Relaxed structures from a DFT study of C on N's site at the I2 stacking fault on (0001) in InN (P63mc)

They can include metastable forms and reference structures, such as a clean host or a free molecule. Learned potentials proposed many of the starting structures, and made any amorphous part.

A guest at one site (CIn96N95, charge -1), relaxed in r2SCAN:
192
Lattice="10.6427 -6.1446 0 0 12.2892 0 -1.7738 -1.0241 22.9259" pbc="T T T"
N 5.327 -3.075 2.159
N 8.871 -3.073 2.155
N -0.018 -0.01 2.181
N 3.566 -0.01 2.18
N 7.101 -0.002 2.16
N 1.774 3.094 2.18
N 5.32 3.072 2.155
N 8.864 3.069 2.16
N 7.09 6.143 2.16
N 0 6.152 2.159
N 3.548 6.152 2.16
N 1.774 9.22 2.155
In 8.865 -5.121 2.846
In 3.551 -2.05 2.846
In 7.099 -2.05 2.843
In 1.774 1.025 2.811
In 5.326 1.023 2.846
In 8.869 1.025 2.848
In -0.001 4.101 2.846
In 3.549 4.101 2.846
In 7.092 4.095 2.843
In 1.774 7.174 2.843
In 5.322 7.169 2.848
In -0.003 10.239 2.846
N 8.864 -5.118 5.021
N 3.548 -2.053 5.021
N 7.095 -2.048 5.017
N 1.774 1.025 5
N 5.326 1.027 5.021
N 8.869 1.025 5.02
N -0.004 4.1 5.021
N 3.552 4.1 5.021
N 7.095 4.097 5.017
N 1.774 7.169 5.017
N 5.322 7.169 5.02
N 0 10.236 5.021
In 5.323 -3.072 5.706
In 8.869 -3.071 5.707
In 0.003 0.002 5.691
In 3.545 0.002 5.691
In 7.096 0 5.706
In 1.774 3.07 5.691
In 5.322 3.073 5.707
In 8.868 3.073 5.706
In 0.001 6.146 5.706
In 3.547 6.146 5.706
In 7.095 6.144 5.706
In 1.774 9.217 5.707
N 5.323 -3.072 7.877
N 8.869 -3.071 7.877
N 0.001 0.001 7.866
N 3.548 0.001 7.866
N 7.096 0 7.876
N 1.774 3.073 7.866
N 5.321 3.073 7.877
N 8.868 3.073 7.876
N 0.001 6.147 7.877
N 3.547 6.146 7.876
N 7.095 6.144 7.876
N 1.774 9.218 7.877
In 8.871 -5.121 8.565
In 3.549 -2.046 8.565
In 7.097 -2.048 8.571
In 1.774 1.025 8.56
In 5.32 1.023 8.565
In 8.869 1.025 8.57
In 0.002 4.097 8.565
In 3.546 4.097 8.565
In 7.094 4.096 8.571
In 1.774 7.171 8.571
In 5.322 7.169 8.57
In 0 10.244 8.565
N 8.87 -5.12 10.739
N 3.55 -2.047 10.74
N 7.097 -2.047 10.744
N 1.774 1.025 10.736
N 5.321 1.023 10.74
N 8.868 1.026 10.743
N 0.001 4.099 10.74
N 3.546 4.097 10.74
N 7.094 4.096 10.744
N 1.775 7.171 10.744
N 5.322 7.168 10.743
N 0 10.242 10.739
In 7.096 -4.096 11.444
In 1.775 -1.023 11.441
In 5.323 -1.024 11.446
In 8.87 -1.022 11.447
In 0.001 2.05 11.441
In 3.547 2.049 11.442
In 7.093 2.047 11.447
In 1.774 5.123 11.447
In 5.319 5.12 11.447
In 8.868 5.121 11.444
In 0 8.194 11.444
In 3.549 8.194 11.447
N 7.094 -4.095 13.614
N 1.776 -1.024 13.612
N 5.323 -1.025 13.617
N 8.87 -1.021 13.618
N 3.549 2.049 13.612
N 7.093 2.047 13.618
N 0 2.051 13.612
N 1.774 5.124 13.617
N 5.319 5.12 13.618
N 8.867 5.12 13.614
N 0 8.192 13.614
N 3.55 8.193 13.618
In 5.322 -3.072 14.326
In 8.867 -3.071 14.318
In 0 0.001 14.312
In 3.55 0.002 14.318
In 7.095 0 14.326
In 1.776 3.074 14.318
In 5.32 3.072 14.325
In 8.868 3.07 14.318
In 0 6.146 14.326
In 3.547 6.146 14.326
In 7.093 6.146 14.318
In 1.774 9.216 14.318
N 5.322 -3.072 16.489
N 8.864 -3.069 16.478
N 0 0.001 16.47
N 3.552 0.004 16.478
N 7.095 0 16.49
N 1.779 3.075 16.478
N 5.321 3.073 16.489
N 8.869 3.067 16.479
N 0 6.146 16.489
N 3.547 6.145 16.49
N 7.09 6.148 16.479
N 1.773 9.212 16.478
In 7.097 -4.097 17.192
In 1.775 -1.024 17.173
In 5.32 -1.023 17.191
In 8.869 -1.025 17.191
In 3.545 2.048 17.192
In 7.096 2.05 17.191
In 0 2.05 17.173
In 1.774 5.119 17.191
In 5.323 5.122 17.191
In 8.868 5.12 17.173
In 0 8.196 17.192
In 3.546 8.195 17.191
N 1.783 -1.028 19.318
N 0 2.059 19.318
N 8.86 5.116 19.318
N 7.101 -4.099 19.356
N 5.322 -1.025 19.354
N 8.87 -1.022 19.354
N 3.542 2.046 19.356
N 7.093 2.049 19.354
N 1.773 5.123 19.354
N 5.32 5.12 19.354
N 0 8.2 19.356
N 3.55 8.194 19.354
In 5.326 -3.074 20.054
In 8.881 -3.076 20.057
In 0 0.001 20.069
In 3.538 -0.008 20.058
In 7.095 0.001 20.054
In 1.762 3.069 20.058
In 5.316 3.07 20.054
In 8.867 3.086 20.057
In 3.548 6.145 20.054
In 7.105 6.137 20.057
In 0 6.151 20.054
In 1.776 9.23 20.057
N 5.333 -3.078 22.22
N 8.864 -3.042 22.222
C 0 0 22.225
N 3.576 -0.01 22.222
N 7.095 0 22.218
N 1.779 3.103 22.222
N 5.31 3.066 22.221
N 8.846 3.053 22.222
N 3.547 6.146 22.218
N 7.066 6.135 22.222
N 0 6.159 22.22
N 1.797 9.199 22.222
In 3.56 -4.101 22.912
In 7.112 -4.106 22.904
In -1.763 -1.017 22.911
In 1.763 -1.017 22.911
In 5.332 -1.031 22.912
In 0.001 2.036 22.911
In 3.531 2.039 22.904
In 7.083 2.044 22.912
In -1.772 5.134 22.912
In 1.772 5.134 22.912
In 5.311 5.113 22.912
In 0 8.213 22.904
